Relaxed surfaces of TmNi2Be2Ru (Cmmm)

Miller indices refer to the conventional cell with roughly a = 4.9 Å, b = 9.2 Å, c = 3.3 Å. A slab's termination, or an adsorbate's site, needn't be the most stable one. Unless it was free, the lattice is the bulk crystal's, which may come from another functional.

A (110) slab (8 Be, 8 Ni, 4 Ru and 4 Tm atoms), relaxed in r2SCAN with the first 12 atoms held:
24
Lattice="3.323 0 0 0 5.2338 0 0 0 31.1712" pbc="T T F"
Ni 1.661 1.944 11.971
Tm 0 4.561 11.971
Be 0 1.884 13.384
Ru 1.661 0.468 14.132
Ni 1.661 3.085 14.132
Be 0 4.285 14.879
Tm 0 1.608 16.292
Ni 1.661 4.225 16.292
Be 0 4.165 17.705
Ni 1.661 0.131 18.453
Ru 1.661 2.748 18.453
Be 0 1.332 19.2
Ni 1.661 4.955 7.646
Tm 0 2.157 7.871
Be 0 4.812 9.043
Ni 1.661 0.774 9.812
Ru 1.661 3.392 9.768
Be 0 1.997 10.612
Ni 1.661 1.211 20.62
Tm 0 3.941 20.603
Be 0 1.295 22.188
Ni 1.661 2.623 22.537
Ru 1.661 5.146 22.816
Be 0 3.727 23.41

A (010) slab (6 Be, 6 Ni, 3 Ru and 3 Tm atoms), relaxed in r2SCAN with the first 6 atoms held:
18
Lattice="3.323 0 0 0 4.8859 0 0 0 27.5842" pbc="T T F"
Ru 1.661 0 12.279
Tm 0 2.443 12.279
Be 0 0 13.88
Ni 1.661 1.221 14.593
Ni 1.661 3.664 14.593
Be 0 2.443 15.306
Ru 1.661 2.443 7.666
Tm 0 0 7.879
Be 0 2.443 9.211
Ni 1.661 1.23 9.974
Ni 1.661 3.656 9.974
Be 0 0 10.708
Tm 0 0 16.877
Ru 1.661 2.443 16.907
Be 0 2.443 18.592
Ni 1.661 1.162 19.097
Ni 1.661 3.724 19.097
Be 0 0 19.827

A (201) slab (24 Be, 24 Ni, 12 Ru and 12 Tm atoms), relaxed in r2SCAN:
72
Lattice="8.2487 0 0 0 9.2573 0 0 0 27.1097" pbc="T T F"
Ru 0.072 0 7.824
Be 1.45 1.548 8.54
Be 5.582 3.21 8.473
Be 5.582 6.048 8.473
Be 1.45 7.71 8.54
Tm 5.321 0 8.816
Ni 7.563 2.159 8.784
Tm 1.035 4.629 8.787
Ni 7.563 7.099 8.784
Ni 3.588 2.391 8.868
Ni 3.588 6.866 8.868
Ru 2.68 0 9.639
Ru 6.785 4.629 9.652
Ni 5.834 2.337 10.482
Ni 1.781 2.353 10.511
Ni 1.781 6.904 10.511
Ni 5.834 6.92 10.482
Tm 8.166 0 10.556
Tm 4.001 4.629 10.564
Be 3.799 1.604 10.821
Be 7.922 2.988 10.757
Be 7.922 6.27 10.757
Be 3.799 7.653 10.821
Ru 5.26 0 11.582
Ru 1.138 4.629 11.557
Be 6.684 1.631 12.38
Be 2.575 3.021 12.433
Be 2.575 6.237 12.433
Be 6.684 7.626 12.38
Ni 0.508 2.318 12.637
Ni 0.508 6.94 12.637
Tm 2.399 0 12.691
Ni 4.632 2.328 12.67
Tm 6.532 4.629 12.689
Ni 4.632 6.929 12.67
Ru 7.9 0 13.53
Ru 3.823 4.629 13.58
Tm 5.191 0 14.421
Ni 7.091 2.3 14.44
Tm 1.075 4.629 14.419
Ni 7.091 6.957 14.44
Ni 2.966 2.311 14.473
Ni 2.966 6.946 14.473
Be 0.899 1.608 14.677
Be 5.039 2.997 14.729
Be 5.039 6.26 14.729
Be 0.899 7.649 14.677
Ru 6.462 4.629 15.528
Ru 2.336 0 15.553
Be 7.923 3.024 16.289
Be 7.923 6.233 16.289
Be 3.801 1.641 16.353
Be 3.801 7.616 16.353
Tm 7.721 0 16.546
Ni 1.693 2.276 16.599
Ni 5.889 2.292 16.628
Tm 3.556 4.629 16.554
Ni 1.693 6.982 16.599
Ni 5.889 6.966 16.628
Ru 4.938 0 17.457
Ru 0.794 4.629 17.471
Ni 8.135 2.237 18.242
Ni 8.135 7.02 18.242
Tm 2.44 0 18.323
Ni 4.16 2.47 18.326
Tm 6.402 4.629 18.293
Ni 4.16 6.787 18.326
Be 6.141 1.419 18.636
Be 2.024 3.081 18.57
Be 2.024 6.176 18.57
Be 6.141 7.838 18.636
Ru 3.402 4.629 19.286

A (131) slab (20 Be, 20 Ni, 10 Ru and 10 Tm atoms), relaxed in r2SCAN:
60
Lattice="5.9088 0 0 -0.3026 12.3954 0 0 0 25.5604" pbc="T T F"
Ni 0.19 0.529 7.877
Be 4.086 0.319 8.625
Be 5.661 4.788 8.608
Be 5.591 10.912 8.586
Be 3.902 6.54 8.688
Ru 4.971 2.474 8.78
Tm 2.108 2.683 8.793
Ni 1.731 5.643 8.835
Ru 4.845 8.599 8.826
Tm 1.989 8.874 8.844
Ni 1.692 11.82 8.796
Ni 3.855 4.676 9.671
Ni 3.772 10.845 9.705
Ni 0.112 3.856 10.613
Tm 0.169 0.687 10.718
Ru 3.121 0.701 10.708
Ni -0.027 10.023 10.66
Be 4.116 2.8 10.795
Be 2.014 4.832 10.753
Tm 0.006 6.911 10.771
Ru 2.956 6.909 10.754
Be 3.965 8.984 10.816
Be 1.893 11.005 10.755
Ni 2.106 2.897 11.707
Ni 1.964 9.093 11.76
Be 0.132 2.988 12.661
Be -0.002 9.184 12.719
Be 2.173 0.989 12.841
Ni 4.109 1.979 12.759
Ru 1.086 5.086 12.78
Tm 4.04 5.086 12.78
Ni 3.971 8.193 12.801
Ru 0.934 11.284 12.78
Tm 3.889 11.284 12.78
Be 2.04 7.185 12.9
Ni 0.208 1.08 13.801
Ni 0.066 7.276 13.854
Be 4.115 1.189 14.744
Tm 2.165 3.262 14.789
Ru 5.125 3.263 14.807
Be 0.157 5.341 14.807
Be 3.964 7.372 14.765
Tm 2.003 9.485 14.843
Be -0.024 11.563 14.806
Ni 2.198 0.15 14.9
Ni 2.059 6.317 14.947
Ru 4.959 9.471 14.852
Ni 4.225 5.497 15.89
Ni 4.005 11.723 15.855
Tm 0.182 1.299 16.716
Ru 3.236 1.574 16.734
Ni 0.44 4.53 16.725
Tm 0.063 7.49 16.768
Ru 3.109 7.698 16.781
Ni 0.177 10.748 16.765
Be 4.178 3.632 16.872
Be 3.994 9.853 16.936
Be 2.419 5.385 16.952
Be 2.187 11.657 16.975
Ni 1.981 9.643 17.683

A (221) slab (24 Be, 24 Ni, 12 Ru and 12 Tm atoms), relaxed in r2SCAN:
72
Lattice="8.2487 0 0 -2.8941 10.0595 0 0 0 26.1679" pbc="T T F"
Tm 5.1 9.844 7.902
Be 1.515 8.592 8.151
Be 2.67 3.571 8.36
Ru 5.561 0.45 8.649
Ni 0.73 2.796 8.592
Ru 4.013 5.404 8.622
Ni 4.649 2.75 8.69
Be 5.6 7.057 8.734
Ni -0.546 8.103 8.742
Ni 3.469 7.816 8.766
Be 6.773 2.36 8.915
Tm 2.748 0.714 9.481
Tm 1.139 5.781 9.523
Be 5.576 4.35 9.798
Ru -0.058 1.138 10.307
Ni -2.388 8.642 10.259
Ni 1.727 8.651 10.279
Be 3.767 9.407 10.273
Ni 3.393 3.781 10.437
Ru -1.464 6.211 10.433
Ni -0.7 3.665 10.461
Be 1.384 2.986 10.557
Be -0.323 8.136 10.839
Tm 3.974 6.517 11.231
Tm 5.325 1.615 11.334
Be -1.574 10.026 11.779
Ni 5.891 4.434 12.069
Be -0.284 5.137 12.067
Ru 2.587 1.904 12.165
Ni 1.773 4.414 12.152
Ru 1.131 6.946 12.178
Ni 4.616 9.513 12.24
Be 2.555 8.761 12.302
Ni 0.505 9.5 12.269
Be 3.822 3.819 12.567
Tm -0.142 2.277 12.993
Tm -1.738 7.374 13.175
Be 2.546 5.832 13.601
Ni 1.752 0.138 13.928
Ni 5.863 0.151 13.899
Be 3.813 0.89 13.866
Ru 5.237 2.705 13.99
Ni 4.595 5.238 14.016
Ru 3.781 7.748 14.003
Be 6.652 4.514 14.101
Ni 0.477 5.217 14.099
Be 5.048 9.685 14.389
Tm 1.044 8.036 14.834
Tm 2.394 3.134 14.937
Be 6.691 1.515 15.328
Be 4.984 6.665 15.611
Ru -0.417 3.441 15.735
Ni 2.976 5.87 15.731
Ni -1.181 5.986 15.707
Be 2.602 0.244 15.895
Ni 0.507 1.009 15.909
Ni 4.641 1 15.889
Ru -1.823 8.513 15.861
Be 0.792 5.302 16.37
Tm 5.229 3.871 16.645
Tm 3.62 8.937 16.687
Be -0.405 7.291 17.253
Ni 6.914 1.548 17.426
Ni 2.899 1.835 17.402
Be 0.768 2.594 17.434
Ru 2.355 4.247 17.546
Ni 1.719 6.902 17.478
Ru 0.807 9.201 17.519
Ni 5.638 6.855 17.576
Be 3.698 6.08 17.808
Be 4.853 1.059 18.017
Tm -1.626 9.867 18.266

A (001) slab (10 Be, 10 Ni, 5 Ru and 5 Tm atoms), relaxed in r2SCAN with the first 12 atoms held:
30
Lattice="4.8859 0 0 2.443 4.6286 0 0 0 30.2534" pbc="T T F"
Ru 2.443 0 12.634
Ni 1.221 2.314 12.634
Ni 3.664 2.314 12.634
Tm 0 0 14.296
Be 2.443 1.602 14.296
Be 4.886 3.027 14.296
Ru 2.443 0 15.957
Ni 1.221 2.314 15.957
Ni 3.664 2.314 15.957
Tm 0 0 17.619
Be 2.443 1.602 17.619
Be 4.886 3.027 17.619
Be 2.443 1.638 7.672
Be 4.886 2.99 7.672
Tm 0 0 7.827
Ru 2.443 0 9.249
Ni 1.221 2.314 9.265
Ni 3.664 2.314 9.265
Be 2.443 1.613 10.95
Be 4.886 3.016 10.95
Tm 0 0 11.015
Ni 1.221 2.314 19.247
Ni 3.664 2.314 19.247
Ru 2.443 0 19.278
Be 2.443 1.642 20.935
Be 4.886 2.986 20.935
Tm 0 0 21.093
Ru 2.443 0 22.425
Ni 1.221 2.314 22.567
Ni 3.664 2.314 22.567

A (100) slab (10 Be, 10 Ni, 5 Ru and 5 Tm atoms), relaxed in r2SCAN:
30
Lattice="3.323 0 0 0 9.2573 0 0 0 27.5148" pbc="T T F"
Ni 1.661 2.512 7.794
Ru 1.661 0.029 8.87
Be 0 1.585 8.852
Be 0 7.739 8.915
Tm 0 4.505 9.06
Ni 1.661 6.953 10.029
Ni 1.661 2.261 10.133
Ru 1.661 4.615 11.3
Be 0 6.246 11.279
Tm 0 9.24 11.308
Be 0 2.986 11.378
Ni 1.661 6.901 12.538
Ni 1.661 2.315 12.564
Be 0 1.57 13.757
Tm 0 4.63 13.757
Be 0 7.648 13.757
Ru 1.661 9.237 13.757
Ni 1.661 2.315 14.951
Ni 1.661 6.901 14.977
Be 0 2.986 16.136
Ru 1.661 4.615 16.214
Be 0 6.246 16.236
Tm 0 9.24 16.206
Ni 1.661 2.261 17.382
Ni 1.661 6.953 17.486
Tm 0 4.505 18.455
Ru 1.661 0.029 18.644
Be 0 7.739 18.6
Be 0 1.585 18.663
Ni 1.661 2.512 19.721

A (111) slab (10 Be, 10 Ni, 5 Ru and 5 Tm atoms), relaxed in r2SCAN with the first 11 atoms held:
30
Lattice="5.2338 0 0 2.2806 5.451 0 0 0 27.6093" pbc="T T F"
Ni 1.477 1.326 12.057
Ru 4.093 1.326 12.057
Tm 5.234 4.051 12.057
Be 2.677 2.931 12.918
Ni 2.617 5.064 13.374
Be 5.51 1.746 13.83
Tm 2.953 0.626 14.691
Ni 1.477 3.352 14.691
Ru 4.093 3.352 14.691
Be 2.677 4.957 15.552
Ni 5.57 1.639 16.008
Be 5.058 4.494 7.789
Ni 2.642 1.21 8.337
Be 2.488 3.394 8.368
Tm 5.247 1.967 9.406
Ni 3.775 4.745 9.426
Ru 6.356 4.783 9.472
Be 2.655 0.876 10.362
Ni 2.592 3.013 10.64
Be 2.566 5.151 11.214
Be 5.506 3.752 16.512
Tm 2.94 2.659 17.319
Ru 4.094 5.387 17.331
Ni 6.705 5.388 17.318
Be 5.592 1.606 18.148
Ni 5.638 3.723 18.733
Be 3.249 0.44 19.077
Ru 1.754 1.921 19.828
Tm 2.953 4.813 19.797
Ni 4.364 2.072 19.861

A (021) slab (20 Be, 20 Ni, 10 Ru and 10 Tm atoms), relaxed in r2SCAN:
60
Lattice="6.1996 0 0 2.3489 8.9812 0 0 0 28.7969" pbc="T T F"
Ru 2.348 6.31 7.904
Be 6.537 5.466 8.129
Be 2.149 0.92 8.22
Ni 4.621 5.976 8.988
Ni 3.646 8.181 8.997
Ni 6.554 1.561 9.126
Ni 5.639 3.702 9.112
Tm 2.593 3.851 9.066
Tm 6.893 8.183 9.056
Be 4.577 1.969 9.848
Be 2.74 6.471 10.035
Ru 2.557 1.087 10.331
Ru 6.826 5.595 10.371
Be 0.489 0.151 10.764
Be 4.724 4.751 10.771
Ni 4.78 0.713 11.638
Ni 3.801 2.968 11.643
Tm 6.885 2.963 11.698
Ni 2.822 5.181 11.748
Tm 4.989 7.453 11.716
Ni 8.059 7.458 11.738
Be 2.898 1.24 12.633
Be 7.133 5.72 12.642
Ru 0.774 0.34 13.05
Ru 5.06 4.823 13.044
Be 3.002 3.886 13.459
Be 7.205 8.466 13.459
Ni 2.031 2.2 14.398
Tm 5.13 2.2 14.398
Ni 7.3 4.444 14.384
Tm 3.205 6.69 14.398
Ni 6.305 6.69 14.398
Ni 5.31 8.936 14.413
Be 1.059 0.514 15.338
Be 5.405 4.914 15.338
Ru 3.287 4.059 15.747
Ru 7.55 8.557 15.753
Be 1.164 3.159 16.164
Be 5.477 7.66 16.155
Ni 3.589 8.2 17.049
Tm 3.376 1.437 17.098
Ni 4.551 5.923 17.059
Tm 7.621 5.928 17.081
Ni 6.46 1.431 17.154
Ni 5.481 3.686 17.159
Be 3.573 4.248 18.033
Be 7.886 8.629 18.026
Ru 5.784 7.785 18.426
Ru 1.505 3.313 18.466
Be 3.671 6.91 18.762
Be 5.684 2.431 18.948
Tm 1.469 0.549 19.731
Ni 4.622 0.697 19.685
Ni 3.707 2.838 19.671
Tm 5.717 5.198 19.741
Ni 2.764 5.2 19.8
Ni 7.989 7.404 19.808
Be 1.912 3.48 20.577
Be 6.072 7.915 20.668
Ru 4.063 7.07 20.892

A (041) slab (24 Be, 24 Ni, 12 Ru and 12 Tm atoms), relaxed in r2SCAN:
72
Lattice="8.4594 0 0 -2.822 9.3555 0 0 0 26.6947" pbc="T T F"
Tm 0.189 0.054 7.987
Be 4.182 1.263 8.247
Be 2.951 5.989 8.226
Ru 6.354 1.791 8.702
Ni 2.11 1.952 8.726
Ni 1.685 4.258 8.696
Ni 0.929 6.701 8.679
Ru 4.965 6.724 8.696
Ni 0.037 8.886 8.726
Be 0.063 2.818 8.927
Be -1.183 7.07 8.96
Tm 4.665 3.941 9.59
Tm 3.033 8.576 9.597
Be 0.149 5.141 9.965
Be 1.707 0.499 10.244
Ni -0.322 1.194 10.466
Ru 3.846 1.175 10.485
Ru 2.408 5.815 10.5
Ni -2.449 8.179 10.493
Ni 7.315 3.464 10.574
Ni 6.601 5.833 10.578
Be 6.045 1.728 10.887
Be 4.561 6.555 10.861
Tm 1.852 3.132 11.421
Tm 0.415 7.752 11.468
Be 4.686 9.088 11.988
Be 6.1 4.388 12.128
Ru -0.164 5.043 12.331
Ni 5.425 0.345 12.423
Ru 1.227 0.377 12.431
Ni 4.769 2.713 12.385
Ni 4.059 5.049 12.369
Ni 3.309 7.391 12.402
Be 3.406 1.055 12.731
Be 2.008 5.689 12.787
Tm 7.703 2.304 13.348
Tm 6.237 7.004 13.347
Be 3.473 3.62 13.907
Be 2.075 8.253 13.964
Ni 2.172 1.917 14.292
Ni 1.422 4.259 14.325
Ni 0.712 6.596 14.309
Ru 4.254 8.932 14.264
Ni 0.057 8.963 14.272
Ru 5.646 4.265 14.364
Be -0.618 4.921 14.566
Be 0.795 0.22 14.707
Tm 5.066 1.557 15.227
Tm 3.629 6.177 15.274
Be 0.92 2.754 15.833
Be -0.563 7.581 15.808
Ni 7.339 3.476 16.117
Ni 6.625 5.844 16.121
Ni 7.93 1.129 16.202
Ru 3.074 3.494 16.194
Ru 1.635 8.133 16.21
Ni 5.803 8.114 16.229
Be 3.774 8.81 16.451
Be 5.333 4.167 16.73
Tm 2.449 0.732 17.098
Tm 0.817 5.368 17.105
Be 6.665 2.238 17.735
Be 5.418 6.491 17.767
Ni 5.444 0.422 17.968
Ru 0.516 2.584 17.999
Ni 4.553 2.607 18.015
Ni 3.796 5.05 17.999
Ni 3.372 7.356 17.969
Ru -0.872 7.517 17.993
Be 1.299 8.046 18.448
Be 2.53 3.319 18.469
Tm 5.292 9.254 18.707

A (130) slab (10 Be, 10 Ni, 5 Ru and 5 Tm atoms), relaxed in r2SCAN with the first 12 atoms held:
30
Lattice="3.323 0 0 0 8.6682 0 0 0 27.0902" pbc="T T F"
Be 0 2.109 11.514
Ni 1.661 3.522 11.563
Be 0 4.935 11.613
Tm 0 7.856 11.563
Ru 1.661 1.253 12.868
Ni 1.661 5.587 12.868
Be 0 6.24 14.123
Be 0 0.398 14.222
Tm 0 3.319 14.172
Ni 1.661 7.653 14.172
Ni 1.661 1.05 15.477
Ru 1.661 5.384 15.477
Ru 1.661 1.743 7.795
Ni 1.661 5.795 7.803
Be 0 0.807 8.905
Be 0 6.662 8.894
Ni 1.661 8.065 8.939
Tm 0 3.663 9.012
Ni 1.661 1.478 10.241
Ru 1.661 5.782 10.255
Be 0 1.684 16.685
Tm 0 7.481 16.717
Ni 1.661 3.133 16.754
Be 0 4.558 16.805
Ru 1.661 0.894 18.167
Ni 1.661 5.144 18.168
Tm 0 2.969 19.045
Ni 1.661 7.264 19.136
Be 0 5.951 19.279
Be 0 8.628 19.425

A (150) slab (24 Be, 24 Ni, 12 Ru and 12 Tm atoms), relaxed in r2SCAN:
72
Lattice="6.6459 0 0 0 13.0624 0 0 0 25.6879" pbc="T T F"
Ni 1.639 11.544 7.888
Tm 0.039 5.278 8.156
Be 0.003 2.05 8.303
Be 3.308 2.578 8.5
Ni 1.833 0.936 8.644
Ru 1.531 7.644 8.615
Ru 5.111 7.587 8.607
Be 3.403 12.468 8.685
Be 6.605 12.762 8.719
Ni 4.818 1.026 8.759
Ni 1.467 3.175 9.397
Ni 5.179 3.231 9.384
Tm 6.629 9.787 9.49
Tm 3.3 9.656 9.553
Be 3.311 6.736 9.672
Be 0.001 7.092 10.173
Ru 1.659 12.019 10.241
Ru 4.997 12.016 10.198
Be 3.321 4.147 10.259
Ni 1.611 5.561 10.292
Ni 5.035 5.571 10.286
Be 0.001 4.184 10.643
Tm 6.641 1.261 11.14
Ni 1.798 7.803 11.13
Ni 4.841 7.805 11.125
Tm 3.317 1.274 11.18
Be 0.004 11.519 11.744
Be 3.327 11.471 11.745
Ru 4.925 3.593 11.95
Ru 1.719 3.593 11.956
Ni 1.628 10.091 12.015
Ni 5.019 10.085 12.019
Be 0.003 8.595 12.146
Be 3.318 8.76 12.347
Tm 3.324 5.881 12.742
Ni 4.987 12.376 12.833
Tm 0.001 5.834 12.946
Ni 1.664 12.401 12.855
Be 6.641 2.955 13.341
Be 3.326 3.12 13.542
Ni 1.696 1.63 13.669
Ni 4.951 1.624 13.673
Ru 1.602 8.122 13.738
Ru 5.042 8.122 13.732
Be 0.004 0.244 13.943
Be 3.327 0.196 13.944
Tm 6.64 10.441 14.508
Tm 3.318 10.454 14.548
Ni 1.518 3.91 14.563
Ni 5.121 3.912 14.558
Be 3.324 7.531 15.045
Ni 1.712 6.144 15.402
Ni 4.934 6.154 15.396
Be 6.644 7.568 15.429
Ru 4.982 12.758 15.447
Be 3.324 4.622 15.515
Ru 1.674 12.762 15.49
Be 6.634 4.978 16.016
Tm 6.623 2.059 16.135
Tm 3.306 1.928 16.198
Ni 1.856 8.484 16.304
Ni 4.79 8.54 16.291
Ni 1.495 10.689 16.929
Ni 5.156 10.779 17.044
Be 3.282 12.015 16.969
Be 0.08 12.309 17.003
Ru 1.788 4.128 17.081
Ru 4.854 4.071 17.073
Be 6.631 9.137 17.188
Be 3.326 9.665 17.385
Tm 3.362 6.437 17.532
Ni 4.962 0.171 17.8

A (110) slab (32 Be, 32 Ni, 16 Ru and 16 Tm atoms), relaxed in r2SCAN:
96
Lattice="6.1996 0 0 -0.9249 11.2212 0 0 0 32.584" pbc="T T F"
Ni 1.302 7.197 7.747
Ni -0.271 9.154 7.73
Tm 2.455 9.69 7.902
Tm 4.549 6.68 8
Be 2.1 5.287 8.906
Be 4.867 10.972 8.903
Be 4.14 2.6 9.198
Be 0.572 8.237 9.418
Ru 3.778 0.396 9.772
Ru 2.011 3.188 9.783
Ru 0.181 6.029 9.817
Ni 2.474 7.278 9.828
Ru 4.548 8.856 9.764
Ni 0.515 10.338 9.831
Ni 5.98 1.648 9.941
Ni 4.006 4.709 9.88
Be -0.197 3.816 10.179
Be 2.434 9.416 10.541
Be 1.771 1.11 10.614
Be 4.398 6.732 10.746
Ni 0.741 2.57 11.932
Ni 5.237 5.126 11.941
Tm 1.988 5.205 11.906
Tm 4.663 10.83 11.917
Tm 3.88 2.465 12.016
Ni 3.352 8.123 11.992
Ni 1.653 10.83 11.968
Tm 0.293 8.066 12.143
Be 4.187 6.552 13.25
Be 1.528 1.012 13.258
Be -0.143 3.832 13.501
Be 2.49 9.468 13.49
Ni 3.437 0.326 14.133
Ru 5.702 1.653 14.117
Ni 1.752 2.996 14.136
Ru 3.927 4.45 14.126
Ni -0.11 5.912 14.141
Ru 2.154 7.261 14.141
Ni 4.386 8.585 14.148
Ru 0.356 10.091 14.131
Be 1.798 5.07 14.782
Be 4.414 10.682 14.774
Be 3.667 2.33 14.982
Be 0.107 7.938 15.008
Tm 1.325 0.853 16.221
Tm 3.969 6.446 16.227
Ni 4.496 0.804 16.287
Ni 2.637 3.725 16.297
Ni 0.936 6.397 16.293
Ni 5.272 9.353 16.291
Tm 5.809 3.676 16.363
Tm 2.24 9.304 16.357
Be 3.466 2.199 17.602
Be -0.098 7.812 17.576
Be 1.795 5.068 17.81
Be 4.41 10.68 17.802
Ni 5.381 1.534 18.448
Ni 1.822 7.166 18.436
Ru 4.054 8.49 18.443
Ni 0.119 9.838 18.443
Ru 3.206 0.079 18.458
Ru 1.432 2.876 18.467
Ni 3.696 4.203 18.452
Ru -0.347 5.66 18.453
Be 1.077 0.697 19.083
Be 3.718 6.283 19.094
Be 5.605 3.517 19.326
Be 2.021 9.198 19.334
Tm -0.284 7.685 20.441
Tm 3.253 2.064 20.568
Ni 4.556 4.92 20.616
Ni 2.857 7.627 20.592
Ni 0.972 10.624 20.643
Ni 0.193 1.959 20.652
Tm 1.546 4.92 20.667
Tm 4.221 10.546 20.678
Be 1.81 9.019 21.838
Be 5.363 3.419 21.971
Be 3.774 6.334 22.043
Be 1.13 0.713 22.405
Ni 1.154 2.881 22.643
Ni 2.202 11.041 22.704
Ru 5.123 1.341 22.801
Ru 3.355 4.133 22.812
Ni 5.693 5.413 22.753
Ru 1.66 6.894 22.82
Ni 3.734 8.473 22.756
Ru -0.172 9.721 22.767
Be -0.563 7.514 23.166
Be 2.993 1.929 23.386
Be 1.342 4.779 23.681
Be 4.109 10.463 23.678
Tm 1.66 9.07 24.585
Tm 3.753 6.06 24.683
Ni 4.906 8.553 24.837
Ni 0.28 6.597 24.854
